Relaxed structures from a DFT study of these cases:
- SiH4 adsorbed on amorphous Si3N4 with 4.3 NH2 and 4.3 NH per nm²
- the reaction N-H* + SiH4 → N-SiH3* + H2 on amorphous Si3N4 with 4.3 NH2 and 4.3 NH per nm²

They can include metastable forms and reference structures, such as a clean host or a free molecule. Learned potentials proposed many of the starting structures, and made any amorphous part.

A slab (H32N46Si32), relaxed in r2SCAN+rVV10 with the first 39 atoms held:
110
Lattice="10.7284 0 0 0.5929 10.8538 0 0 0 27.5" pbc="T T F"
H 2.188 4.547 6
H 5.754 2.33 6.18
H 10.494 4.26 6.169
H 3.997 7.335 6.398
H 6.981 8.052 6.418
H 3.483 2.948 6.589
H 6.258 10.457 6.727
H 5.228 4.858 6.786
Si 1.007 4.578 6.898
H 1.956 8.568 7.009
H 10.335 1.802 7.178
N 3.734 6.919 7.282
Si 5.192 1.868 7.478
N 3.711 2.662 7.536
N 8.811 6.255 7.483
H 2.967 10.382 7.474
N 5.474 0.144 7.553
H 8.732 0.884 7.606
H 11.187 8.916 7.608
N 0.959 6.191 7.706
Si 7.428 7.49 7.714
N 8.138 0.096 7.828
Si 4.791 5.75 7.882
Si 2.231 7.385 7.867
N 10.335 8.554 8.019
N 1.193 3.546 8.276
Si 10.277 6.88 8.401
N 3.258 10.443 8.433
Si 10.619 2.415 8.501
N 6.178 6.616 8.522
Si 6.696 0.455 8.708
N 6.376 2.136 8.84
Si 2.89 3.427 8.774
Si 9.291 9.658 8.783
Si 8.696 4.95 8.914
N 7.897 8.588 8.904
N 9.094 3.269 8.985
N 3.942 4.813 9.137
N 2.371 7.853 9.543
Si 2.261 0.795 9.616
N 0.539 1.137 9.561
Si 3.486 9.261 9.629
Si 7.495 3.03 9.837
N 9.802 5.961 9.787
N 7.275 4.741 9.892
N 3.075 2.262 9.998
N 4.98 8.628 10.001
Si 6.64 8.917 10.041
Si 6.425 6.201 10.215
N 7.103 10.531 10.344
N 9.646 10.519 10.315
Si 3.921 5.097 10.822
N 3.426 10.559 10.807
Si 10.526 0.266 10.898
Si 1.964 7.071 11.103
N 7.038 7.589 11.1
N 5.012 6.286 11.242
N 2.297 5.348 11.278
Si 10.035 5.743 11.448
N 7.787 2.459 11.457
Si 8.425 10.337 11.51
Si 3.657 2.45 11.62
N 4.64 3.792 11.591
Si 4.702 7.945 11.616
N 0.964 9.68 11.612
N 10.525 4.11 11.821
N 11.109 7.053 11.762
N 3.034 7.996 12.142
N 4.741 1.269 12.238
N 10.485 1.355 12.269
Si 9.432 2.77 12.272
Si 4.378 10.706 12.262
Si 1.459 4.259 12.385
Si 10.637 8.576 12.425
N 8.96 8.863 12.375
Si 6.449 1.775 12.54
H 5.089 4.02 12.473
N 8.727 6.022 12.515
Si 7.919 7.509 12.547
N 2.228 2.703 12.584
N 5.263 9.278 12.588
Si 2.145 9.369 12.84
N 7.385 0.39 12.898
Si 1.273 1.403 13.226
H 8.579 5.32 13.231
N 2.943 10.835 13.315
H 5.759 9.115 13.458
H 7.85 10.672 13.72
N 6.188 2.863 13.834
N 9.002 3.191 13.906
N 0.861 8.813 13.878
N 1.547 4.981 13.961
H 4.364 5.76 13.952
H 1.135 5.902 14.038
N 7.042 7.642 14.04
H 6.913 3.457 14.206
H 6.422 6.877 14.279
H 8.555 2.43 14.405
H 5.388 2.744 14.433
H 9.85 3.405 14.424
H 0.971 8.152 14.633
H 1.214 4.385 14.711
N 0.795 1.851 14.831
H 7.629 7.834 14.841
H 10.77 1.281 15.197
Si 4.082 5.398 15.357
H 1.567 1.792 15.485
H 3.721 3.971 15.524
H 3.09 6.297 15.988
H 5.366 5.589 16.106

A slab (H32N46Si32), relaxed in r2SCAN+rVV10 with the first 39 atoms held:
110
Lattice="10.7284 0 0 0.5929 10.8538 0 0 0 27.5" pbc="T T F"
H 2.188 4.547 6
H 5.754 2.33 6.18
H 10.494 4.26 6.169
H 3.997 7.335 6.398
H 6.981 8.052 6.418
H 3.483 2.948 6.589
H 6.258 10.457 6.727
H 5.228 4.858 6.786
Si 1.007 4.578 6.898
H 1.956 8.568 7.009
H 10.335 1.802 7.178
N 3.734 6.919 7.282
Si 5.192 1.868 7.478
N 3.711 2.662 7.536
N 8.811 6.255 7.483
H 2.967 10.382 7.474
N 5.474 0.144 7.553
H 8.732 0.884 7.606
H 11.187 8.916 7.608
N 0.959 6.191 7.706
Si 7.428 7.49 7.714
N 8.138 0.096 7.828
Si 4.791 5.75 7.882
Si 2.231 7.385 7.867
N 10.335 8.554 8.019
N 1.193 3.546 8.276
Si 10.277 6.88 8.401
N 3.258 10.443 8.433
Si 10.619 2.415 8.501
N 6.178 6.616 8.522
Si 6.696 0.455 8.708
N 6.376 2.136 8.84
Si 2.89 3.427 8.774
Si 9.291 9.658 8.783
Si 8.696 4.95 8.914
N 7.897 8.588 8.904
N 9.094 3.269 8.985
N 3.942 4.813 9.137
N 2.371 7.853 9.543
Si 2.262 0.795 9.616
N 0.539 1.137 9.561
Si 3.486 9.261 9.629
Si 7.496 3.03 9.837
N 9.802 5.961 9.787
N 7.275 4.741 9.892
N 3.075 2.262 9.998
N 4.981 8.628 10
Si 6.64 8.917 10.041
Si 6.425 6.201 10.215
N 7.103 10.531 10.344
N 9.646 10.521 10.315
Si 3.921 5.097 10.822
N 3.426 10.56 10.807
Si 10.527 0.266 10.897
Si 1.964 7.071 11.103
N 7.038 7.589 11.1
N 5.012 6.286 11.241
N 2.298 5.348 11.278
Si 10.035 5.743 11.448
N 7.787 2.459 11.457
Si 8.425 10.339 11.51
Si 3.657 2.45 11.621
N 4.64 3.791 11.591
Si 4.702 7.945 11.616
N 0.965 9.681 11.612
N 10.525 4.11 11.822
N 11.109 7.053 11.762
N 3.034 7.996 12.142
N 4.741 1.269 12.239
N 10.485 1.356 12.269
Si 9.433 2.77 12.272
Si 4.378 10.706 12.262
Si 1.459 4.259 12.385
Si 10.637 8.576 12.425
N 8.96 8.864 12.373
Si 6.449 1.775 12.541
H 5.089 4.02 12.472
N 8.727 6.023 12.515
Si 7.92 7.51 12.547
N 2.229 2.704 12.586
N 5.263 9.278 12.588
Si 2.145 9.369 12.84
N 7.385 0.39 12.898
Si 1.273 1.403 13.226
H 8.578 5.321 13.232
N 2.943 10.835 13.315
H 5.759 9.114 13.458
H 7.847 10.671 13.719
N 6.189 2.862 13.836
N 9.003 3.19 13.906
H 4.381 5.732 13.934
N 0.86 8.814 13.877
N 1.544 4.979 13.963
H 1.117 5.893 14.045
N 7.047 7.646 14.041
H 6.913 3.459 14.204
H 6.437 6.877 14.294
H 8.562 2.425 14.406
H 5.383 2.755 14.429
H 9.849 3.411 14.423
H 0.974 8.149 14.628
H 1.22 4.375 14.71
N 0.794 1.846 14.832
H 7.634 7.857 14.838
H 10.763 1.28 15.193
Si 4.08 5.462 15.355
H 1.564 1.772 15.488
H 3.709 4.05 15.604
H 3.09 6.407 15.919
H 5.357 5.692 16.106

A slab (H32N46Si32), relaxed in r2SCAN+rVV10 with the first 39 atoms held:
110
Lattice="10.7284 0 0 0.5929 10.8538 0 0 0 27.5" pbc="T T F"
H 2.188 4.547 6
H 5.754 2.33 6.18
H 10.494 4.26 6.169
H 3.997 7.335 6.398
H 6.981 8.052 6.418
H 3.483 2.948 6.589
H 6.258 10.457 6.727
H 5.228 4.858 6.786
Si 1.007 4.578 6.898
H 1.956 8.568 7.009
H 10.335 1.802 7.178
N 3.734 6.919 7.282
Si 5.192 1.868 7.478
N 3.711 2.662 7.536
N 8.811 6.255 7.483
H 2.967 10.382 7.474
N 5.474 0.144 7.553
H 8.732 0.884 7.606
H 11.187 8.916 7.608
N 0.959 6.191 7.706
Si 7.428 7.49 7.714
N 8.138 0.096 7.828
Si 4.791 5.75 7.882
Si 2.231 7.385 7.867
N 10.335 8.554 8.019
N 1.193 3.546 8.276
Si 10.277 6.88 8.401
N 3.258 10.443 8.433
Si 10.619 2.415 8.501
N 6.178 6.616 8.522
Si 6.696 0.455 8.708
N 6.376 2.136 8.84
Si 2.89 3.427 8.774
Si 9.291 9.658 8.783
Si 8.696 4.95 8.914
N 7.897 8.588 8.904
N 9.094 3.269 8.985
N 3.942 4.813 9.137
N 2.371 7.853 9.543
Si 2.261 0.795 9.616
N 0.539 1.137 9.561
Si 3.486 9.261 9.629
Si 7.495 3.03 9.838
N 9.802 5.961 9.787
N 7.275 4.741 9.892
N 3.075 2.262 9.998
N 4.98 8.627 10
Si 6.639 8.917 10.041
Si 6.425 6.201 10.216
N 7.102 10.531 10.344
N 9.645 10.521 10.316
Si 3.921 5.098 10.822
N 3.426 10.559 10.808
Si 10.526 0.266 10.898
Si 1.963 7.072 11.103
N 7.038 7.589 11.1
N 5.012 6.287 11.241
N 2.298 5.349 11.277
Si 10.035 5.743 11.449
N 7.787 2.459 11.458
Si 8.425 10.338 11.51
Si 3.657 2.451 11.62
N 4.641 3.792 11.59
Si 4.701 7.945 11.617
N 0.964 9.68 11.611
N 10.525 4.11 11.823
N 11.109 7.053 11.761
N 3.033 7.996 12.142
N 4.741 1.269 12.239
N 10.486 1.355 12.27
Si 9.432 2.77 12.274
Si 4.377 10.707 12.263
Si 1.459 4.26 12.384
Si 10.636 8.576 12.424
N 8.959 8.864 12.374
Si 6.449 1.775 12.541
H 5.089 4.022 12.471
N 8.726 6.022 12.514
Si 7.919 7.509 12.547
N 2.229 2.706 12.584
N 5.261 9.278 12.589
Si 2.144 9.369 12.84
N 7.384 0.39 12.898
Si 1.274 1.405 13.226
H 8.584 5.322 13.235
N 2.942 10.835 13.316
H 5.76 9.115 13.457
H 7.849 10.671 13.72
N 6.188 2.858 13.838
N 9.001 3.189 13.907
H 4.362 5.759 13.936
N 0.86 8.814 13.877
N 1.548 4.991 13.957
H 1.148 5.919 14.019
N 7.044 7.644 14.041
H 6.903 3.466 14.205
H 6.429 6.877 14.288
H 8.539 2.431 14.399
H 5.377 2.754 14.425
H 9.851 3.382 14.429
H 0.969 8.156 14.635
H 1.196 4.41 14.71
N 0.798 1.862 14.829
H 7.631 7.847 14.84
H 10.793 1.277 15.212
Si 4.073 5.411 15.343
H 1.579 1.833 15.476
H 3.708 3.987 15.524
H 3.088 6.323 15.967
H 5.358 5.602 16.093

A slab (H32N46Si32), relaxed in r2SCAN+rVV10 with the first 39 atoms held:
110
Lattice="10.7284 0 0 0.5929 10.8538 0 0 0 27.5" pbc="T T F"
H 2.188 4.547 6
H 5.754 2.33 6.18
H 10.494 4.26 6.169
H 3.997 7.335 6.398
H 6.981 8.052 6.418
H 3.483 2.948 6.589
H 6.258 10.457 6.727
H 5.228 4.858 6.786
Si 1.007 4.578 6.898
H 1.956 8.568 7.009
H 10.335 1.802 7.178
N 3.734 6.919 7.282
Si 5.192 1.868 7.478
N 3.711 2.662 7.536
N 8.811 6.255 7.483
H 2.967 10.382 7.474
N 5.474 0.144 7.553
H 8.732 0.884 7.606
H 11.187 8.916 7.608
N 0.959 6.191 7.706
Si 7.428 7.49 7.714
N 8.138 0.096 7.828
Si 4.791 5.75 7.882
Si 2.231 7.385 7.867
N 10.335 8.554 8.019
N 1.193 3.546 8.276
Si 10.277 6.88 8.401
N 3.258 10.443 8.433
Si 10.619 2.415 8.501
N 6.178 6.616 8.522
Si 6.696 0.455 8.708
N 6.376 2.136 8.84
Si 2.89 3.427 8.774
Si 9.291 9.658 8.783
Si 8.696 4.95 8.914
N 7.897 8.588 8.904
N 9.094 3.269 8.985
N 3.942 4.813 9.137
N 2.371 7.853 9.543
Si 2.26 0.795 9.615
N 0.538 1.137 9.561
Si 3.485 9.26 9.627
Si 7.496 3.029 9.838
N 9.803 5.96 9.788
N 7.274 4.74 9.892
N 3.076 2.26 9.996
N 4.979 8.624 9.993
Si 6.638 8.917 10.038
Si 6.424 6.199 10.215
N 7.101 10.531 10.344
N 9.644 10.518 10.317
Si 3.916 5.099 10.822
N 3.424 10.559 10.807
Si 10.523 0.267 10.898
Si 1.961 7.07 11.1
N 7.038 7.589 11.097
N 5.013 6.284 11.247
N 2.29 5.348 11.265
N 7.787 2.461 11.459
Si 10.039 5.744 11.452
Si 8.422 10.338 11.512
Si 3.652 2.449 11.62
N 4.629 3.794 11.597
Si 4.699 7.944 11.609
N 0.964 9.684 11.614
N 10.531 4.114 11.835
N 11.108 7.058 11.76
N 3.034 7.994 12.14
N 4.741 1.27 12.236
N 10.478 1.355 12.269
Si 9.434 2.775 12.276
Si 4.382 10.706 12.255
Si 1.47 4.264 12.397
Si 10.636 8.578 12.425
N 8.957 8.864 12.378
Si 6.448 1.776 12.542
H 5.075 4.026 12.478
N 8.728 6.025 12.516
Si 7.918 7.509 12.543
N 2.222 2.693 12.579
N 5.266 9.278 12.573
Si 2.146 9.366 12.838
N 7.381 0.39 12.899
Si 1.268 1.399 13.224
H 8.582 5.322 13.232
N 2.948 10.831 13.317
H 5.79 9.126 13.428
H 7.846 10.675 13.723
N 6.187 2.859 13.839
N 9.002 3.199 13.909
N 0.861 8.815 13.878
N 1.624 4.98 13.954
N 7.026 7.641 14.033
H 1.324 5.938 14.067
H 6.905 3.467 14.2
H 6.367 6.899 14.238
H 8.56 2.439 14.415
H 5.365 2.776 14.412
H 9.848 3.428 14.422
H 0.967 8.151 14.631
N 0.783 1.829 14.83
H 1.373 4.413 14.751
H 7.614 7.777 14.846
H 10.735 1.275 15.172
H 5.343 10.693 15.269
H 3.86 8.751 15.38
H 1.54 1.732 15.497
Si 4.388 9.928 16.107
H 3.285 10.807 16.557
H 5.117 9.449 17.313

A slab (H32N46Si32), relaxed in r2SCAN+rVV10 with the first 39 atoms held:
110
Lattice="10.7284 0 0 0.5929 10.8538 0 0 0 27.5" pbc="T T F"
H 2.188 4.547 6
H 5.754 2.33 6.18
H 10.494 4.26 6.169
H 3.997 7.335 6.398
H 6.981 8.052 6.418
H 3.483 2.948 6.589
H 6.258 10.457 6.727
H 5.228 4.858 6.786
Si 1.007 4.578 6.898
H 1.956 8.568 7.009
H 10.335 1.802 7.178
N 3.734 6.919 7.282
Si 5.192 1.868 7.478
N 3.711 2.662 7.536
N 8.811 6.255 7.483
H 2.967 10.382 7.474
N 5.474 0.144 7.553
H 8.732 0.884 7.606
H 11.187 8.916 7.608
N 0.959 6.191 7.706
Si 7.428 7.49 7.714
N 8.138 0.096 7.828
Si 4.791 5.75 7.882
Si 2.231 7.385 7.867
N 10.335 8.554 8.019
N 1.193 3.546 8.276
Si 10.277 6.88 8.401
N 3.258 10.443 8.433
Si 10.619 2.415 8.501
N 6.178 6.616 8.522
Si 6.696 0.455 8.708
N 6.376 2.136 8.84
Si 2.89 3.427 8.774
Si 9.291 9.658 8.783
Si 8.696 4.95 8.914
N 7.897 8.588 8.904
N 9.094 3.269 8.985
N 3.942 4.813 9.137
N 2.371 7.853 9.543
Si 2.261 0.795 9.616
N 0.539 1.137 9.561
Si 3.486 9.261 9.629
Si 7.496 3.03 9.837
N 9.802 5.961 9.787
N 7.275 4.741 9.892
N 3.076 2.262 9.998
N 4.981 8.628 10.001
Si 6.64 8.917 10.041
Si 6.425 6.201 10.215
N 7.103 10.531 10.344
N 9.646 10.521 10.315
Si 3.921 5.097 10.822
N 3.426 10.559 10.807
Si 10.527 0.266 10.897
Si 1.964 7.071 11.103
N 7.039 7.589 11.1
N 5.012 6.286 11.241
N 2.297 5.348 11.278
Si 10.034 5.743 11.448
N 7.787 2.459 11.457
Si 8.425 10.339 11.51
Si 3.657 2.45 11.62
N 4.64 3.792 11.591
Si 4.702 7.945 11.617
N 0.965 9.68 11.611
N 10.525 4.11 11.821
N 11.109 7.052 11.762
N 3.034 7.996 12.142
N 4.741 1.269 12.238
N 10.485 1.355 12.269
Si 9.433 2.77 12.272
Si 4.378 10.706 12.262
Si 1.459 4.259 12.385
Si 10.637 8.576 12.425
N 8.96 8.865 12.374
Si 6.449 1.776 12.541
H 5.088 4.02 12.473
N 8.725 6.022 12.513
Si 7.92 7.51 12.547
N 2.229 2.704 12.585
N 5.263 9.278 12.588
Si 2.145 9.369 12.84
N 7.385 0.391 12.898
Si 1.273 1.403 13.226
H 8.581 5.322 13.234
N 2.943 10.835 13.315
H 5.755 9.113 13.46
H 7.846 10.67 13.718
N 6.187 2.865 13.834
N 9.003 3.19 13.906
H 4.369 5.743 13.93
N 0.861 8.814 13.877
N 1.545 4.98 13.962
H 1.123 5.897 14.04
N 7.05 7.647 14.043
H 6.913 3.457 14.205
H 6.449 6.874 14.304
H 8.56 2.426 14.406
H 5.386 2.749 14.432
H 9.85 3.407 14.423
H 0.973 8.151 14.63
H 1.218 4.381 14.711
N 0.795 1.849 14.832
H 7.637 7.873 14.836
H 10.771 1.278 15.197
Si 4.078 5.452 15.349
H 1.567 1.789 15.486
H 3.714 4.035 15.583
H 3.087 6.384 15.931
H 5.359 5.676 16.094

A slab (H32N46Si32), relaxed in r2SCAN+rVV10 with the first 39 atoms held:
110
Lattice="10.7284 0 0 0.5929 10.8538 0 0 0 27.5" pbc="T T F"
H 2.188 4.547 6
H 5.754 2.33 6.18
H 10.494 4.26 6.169
H 3.997 7.335 6.398
H 6.981 8.052 6.418
H 3.483 2.948 6.589
H 6.258 10.457 6.727
H 5.228 4.858 6.786
Si 1.007 4.578 6.898
H 1.956 8.568 7.009
H 10.335 1.802 7.178
N 3.734 6.919 7.282
Si 5.192 1.868 7.478
N 3.711 2.662 7.536
N 8.811 6.255 7.483
H 2.967 10.382 7.474
N 5.474 0.144 7.553
H 8.732 0.884 7.606
H 11.187 8.916 7.608
N 0.959 6.191 7.706
Si 7.428 7.49 7.714
N 8.138 0.096 7.828
Si 4.791 5.75 7.882
Si 2.231 7.385 7.867
N 10.335 8.554 8.019
N 1.193 3.546 8.276
Si 10.277 6.88 8.401
N 3.258 10.443 8.433
Si 10.619 2.415 8.501
N 6.178 6.616 8.522
Si 6.696 0.455 8.708
N 6.376 2.136 8.84
Si 2.89 3.427 8.774
Si 9.291 9.658 8.783
Si 8.696 4.95 8.914
N 7.897 8.588 8.904
N 9.094 3.269 8.985
N 3.942 4.813 9.137
N 2.371 7.853 9.543
Si 2.26 0.794 9.616
N 0.537 1.137 9.562
Si 3.485 9.261 9.629
Si 7.496 3.029 9.838
N 9.802 5.961 9.787
N 7.275 4.741 9.892
N 3.077 2.26 9.995
N 4.98 8.626 9.999
Si 6.639 8.917 10.039
Si 6.424 6.2 10.216
N 7.101 10.53 10.343
N 9.644 10.517 10.317
Si 3.918 5.097 10.823
N 3.423 10.558 10.808
Si 10.522 0.269 10.9
Si 1.965 7.066 11.101
N 7.039 7.589 11.098
N 5.013 6.284 11.248
N 2.292 5.345 11.268
Si 10.039 5.742 11.448
N 7.788 2.46 11.458
Si 8.422 10.336 11.511
Si 3.653 2.448 11.62
N 4.633 3.792 11.595
Si 4.7 7.945 11.614
N 0.959 9.687 11.621
N 10.528 4.112 11.825
N 11.111 7.053 11.759
N 3.034 7.994 12.139
N 4.74 1.269 12.237
N 10.479 1.356 12.272
Si 9.435 2.774 12.274
Si 4.378 10.706 12.261
Si 1.465 4.259 12.395
Si 10.637 8.571 12.423
N 8.959 8.862 12.383
Si 6.447 1.777 12.539
H 5.081 4.02 12.477
N 8.734 6.026 12.518
Si 7.916 7.507 12.546
N 2.224 2.694 12.579
N 5.262 9.278 12.585
Si 2.148 9.366 12.836
N 7.378 0.389 12.895
Si 1.27 1.398 13.228
H 8.574 5.318 13.226
N 2.944 10.83 13.317
H 5.762 9.121 13.454
H 7.842 10.673 13.718
N 6.193 2.868 13.83
N 9.009 3.2 13.909
N 0.87 8.79 13.882
N 1.587 4.96 13.964
N 7.017 7.624 14.029
H 1.185 5.875 14.105
H 6.926 3.456 14.193
H 6.341 6.891 14.209
H 8.59 2.435 14.429
H 5.389 2.77 14.427
H 9.851 3.465 14.413
H 1.019 8.061 14.566
H 1.384 4.344 14.74
N 0.793 1.824 14.837
H 7.602 7.726 14.85
H 10.702 1.322 15.157
H 9.558 10.741 15.271
H 1.532 1.662 15.511
H 9.487 8.381 15.878
Si 9.834 9.748 16.335
H 11.249 9.81 16.762
H 8.971 10.065 17.505

A slab (H30N46Si32), relaxed in r2SCAN+rVV10 with the first 39 atoms held:
108
Lattice="10.7284 0 0 0.5929 10.8538 0 0 0 27.5" pbc="T T F"
H 2.188 4.547 6
H 5.754 2.33 6.18
H 10.494 4.26 6.169
H 3.997 7.335 6.398
H 6.981 8.052 6.418
H 3.483 2.948 6.589
H 6.258 10.457 6.727
H 5.228 4.858 6.786
Si 1.007 4.578 6.898
H 1.956 8.568 7.009
H 10.335 1.802 7.178
N 3.734 6.919 7.282
Si 5.192 1.868 7.478
N 3.711 2.662 7.536
N 8.811 6.255 7.483
H 2.967 10.382 7.474
N 5.474 0.144 7.553
H 8.732 0.884 7.606
H 11.187 8.916 7.608
N 0.959 6.191 7.706
Si 7.428 7.49 7.714
N 8.138 0.096 7.828
Si 4.791 5.75 7.882
Si 2.231 7.385 7.867
N 10.335 8.554 8.019
N 1.193 3.546 8.276
Si 10.277 6.88 8.401
N 3.258 10.443 8.433
Si 10.619 2.415 8.501
N 6.178 6.616 8.522
Si 6.696 0.455 8.708
N 6.376 2.136 8.84
Si 2.89 3.427 8.774
Si 9.291 9.658 8.783
Si 8.696 4.95 8.914
N 7.897 8.588 8.904
N 9.094 3.269 8.985
N 3.942 4.813 9.137
N 2.371 7.853 9.543
Si 2.259 0.794 9.616
N 0.537 1.134 9.557
Si 3.487 9.26 9.628
Si 7.497 3.029 9.84
N 9.801 5.963 9.785
N 7.275 4.741 9.893
N 3.064 2.266 10.007
N 4.98 8.625 10
Si 6.639 8.916 10.041
Si 6.424 6.2 10.216
N 7.101 10.53 10.344
N 9.644 10.518 10.317
Si 3.919 5.097 10.821
N 3.428 10.558 10.804
Si 10.525 0.269 10.898
Si 1.963 7.067 11.101
N 7.041 7.587 11.097
N 5.012 6.285 11.247
N 2.292 5.34 11.263
Si 10.031 5.75 11.445
N 7.79 2.46 11.46
Si 8.423 10.337 11.512
Si 3.654 2.453 11.629
N 4.637 3.794 11.594
Si 4.698 7.944 11.615
N 0.964 9.682 11.612
N 10.522 4.12 11.825
N 11.107 7.056 11.759
N 3.032 7.99 12.146
N 4.741 1.271 12.24
N 10.492 1.363 12.263
Si 9.433 2.772 12.283
Si 4.38 10.707 12.259
Si 1.442 4.259 12.383
Si 10.635 8.579 12.425
N 8.956 8.862 12.38
Si 6.451 1.777 12.544
H 5.1 4.022 12.469
N 8.732 6.027 12.521
Si 7.914 7.508 12.548
N 2.236 2.72 12.619
N 5.266 9.278 12.582
Si 2.145 9.37 12.839
N 7.385 0.39 12.899
Si 1.271 1.401 13.245
H 8.577 5.314 13.226
N 2.948 10.834 13.308
H 5.749 9.116 13.459
H 7.855 10.675 13.724
N 6.197 2.869 13.833
N 9.018 3.215 13.911
N 0.86 8.815 13.877
N 1.45 4.987 13.96
H 0.945 5.867 13.978
N 7.016 7.623 14.031
H 6.926 3.469 14.188
H 6.359 6.876 14.225
H 8.591 2.458 14.433
H 5.388 2.784 14.425
H 9.878 3.444 14.408
H 4.102 5.308 14.375
H 0.968 8.16 14.637
N 0.741 1.776 14.837
H 7.593 7.759 14.852
Si 2.798 4.966 15.023
H 10.771 1.132 15.187
H 1.486 1.844 15.518
H 2.997 3.633 15.652
H 2.561 5.965 16.099
